Relaxed structures from a DFT study of the aqueous oxidation of the Ge-Si bond of GeH(SiH3)(OH)-SiH3 (a cluster model of SiGe) by peracetic acid; 3 further explicit waters

They can include metastable forms and fragments. Learned potentials proposed many of the starting structures.

The reactants' complex (2 C, 1 Ge, 18 H, 7 O and 2 Si atoms, singlet), relaxed in B3LYP-D4 in a continuum of water:
30
pbc="F F F"
O 0.656 1.103 -0.456
Ge 2.302 0.273 -0.653
Si 1.852 -2.076 -0.878
Si 3.474 0.965 1.316
O -0.646 0.341 1.658
O -0.747 -1.055 1.366
C -1.949 -1.411 0.86
C -1.984 -2.883 0.581
O -2.854 -0.627 0.658
O -2.82 1.958 -0.543
O -0.571 3.491 0.153
O -1.209 0.648 -2.36
H 0.036 0.888 -1.204
H 2.907 0.868 -1.945
H 2.949 -2.719 -1.648
H 0.571 -2.255 -1.606
H 1.757 -2.72 0.455
H 2.778 0.43 2.513
H 4.86 0.436 1.276
H 3.511 2.448 1.39
H -0.469 3.67 1.1
H -2.92 -3.296 0.982
H -1.99 -3.016 -0.513
H -1.119 -3.404 1.006
H -2.098 2.542 -0.214
H -2.812 1.184 0.054
H 0.026 2.727 -0.027
H -0.128 0.669 0.846
H -1.894 1.107 -1.811
H -1.47 -0.286 -2.356

The products' complex (2 C, 1 Ge, 18 H, 7 O and 2 Si atoms, singlet), relaxed in B3LYP-D4 in a continuum of water:
30
pbc="F F F"
O 2.146 0.787 0.076
Ge 1.501 0.595 1.754
Si 2.416 -1.328 2.848
Si -1.643 1.159 1.783
O -0.283 0.257 1.517
O -0.373 -0.1 -2.984
C -1.371 0.263 -2.361
C -2.66 -0.505 -2.333
O -1.395 1.366 -1.639
O 1.584 -1.425 -1.385
O 0.867 2.623 -1.415
O -0.493 -2.206 0.266
H 2.019 -0.044 -0.46
H 1.611 1.996 2.374
H 2.277 -2.493 1.942
H 1.663 -1.557 4.105
H 3.846 -1.072 3.143
H -1.923 1.24 3.24
H -1.477 2.537 1.261
H -2.774 0.483 1.109
H 1.351 2.725 -2.249
H -2.632 -1.336 -3.048
H -2.809 -0.899 -1.315
H -3.504 0.164 -2.554
H 0.902 -1.824 -0.793
H 1.046 -0.99 -2.075
H -0.492 1.839 -1.626
H 1.405 1.984 -0.873
H -0.499 -1.356 0.762
H -0.307 -2.884 0.932

An intermediate (2 C, 1 Ge, 18 H, 7 O and 2 Si atoms, singlet), relaxed in B3LYP-D4 in a continuum of water:
30
pbc="F F F"
O 2.177 0.737 0.301
Ge 1.107 0.468 1.908
Si 2.16 -1.465 2.877
Si -1.3 0.432 1.682
O -0.916 0.111 -0.178
O -2.147 -0.006 -0.938
C -2.27 0.911 -1.902
C -3.551 0.734 -2.663
O -1.439 1.773 -2.138
O 2.636 -1.437 -0.993
O 1.041 2.472 -1.207
O 0.142 -2.366 -0.631
H 1.748 1.412 -0.339
H 1.569 1.738 2.662
H 1.737 -1.567 4.297
H 3.64 -1.346 2.813
H 1.736 -2.69 2.156
H -1.271 0.688 3.214
H -2.084 1.647 1.323
H -2.063 -0.846 1.755
H 1.521 2.673 -2.026
H -4.097 1.689 -2.651
H -3.299 0.5 -3.709
H -4.175 -0.063 -2.243
H 1.761 -1.899 -0.87
H 3.293 -1.991 -0.545
H 0.153 2.147 -1.493
H 2.385 -0.116 -0.228
H 0.069 -2.861 0.2
H -0.262 -1.481 -0.435

A reactant or product on its own (1 Ge, 8 H, 2 O and 2 Si atoms, singlet), relaxed in B3LYP-D4 in a continuum of water:
13
pbc="F F F"
O -2.157 -1.208 0.244
Ge -1.195 0.103 -0.563
Si -0.45 1.762 1.004
O 0.246 -0.729 -1.29
Si 1.736 -1.201 -0.783
H -1.804 -1.449 1.115
H -2.059 0.485 -1.769
H 0.154 1.076 2.171
H -1.621 2.565 1.43
H 0.554 2.628 0.338
H 2.647 -1.22 -1.953
H 1.687 -2.559 -0.184
H 2.262 -0.254 0.237
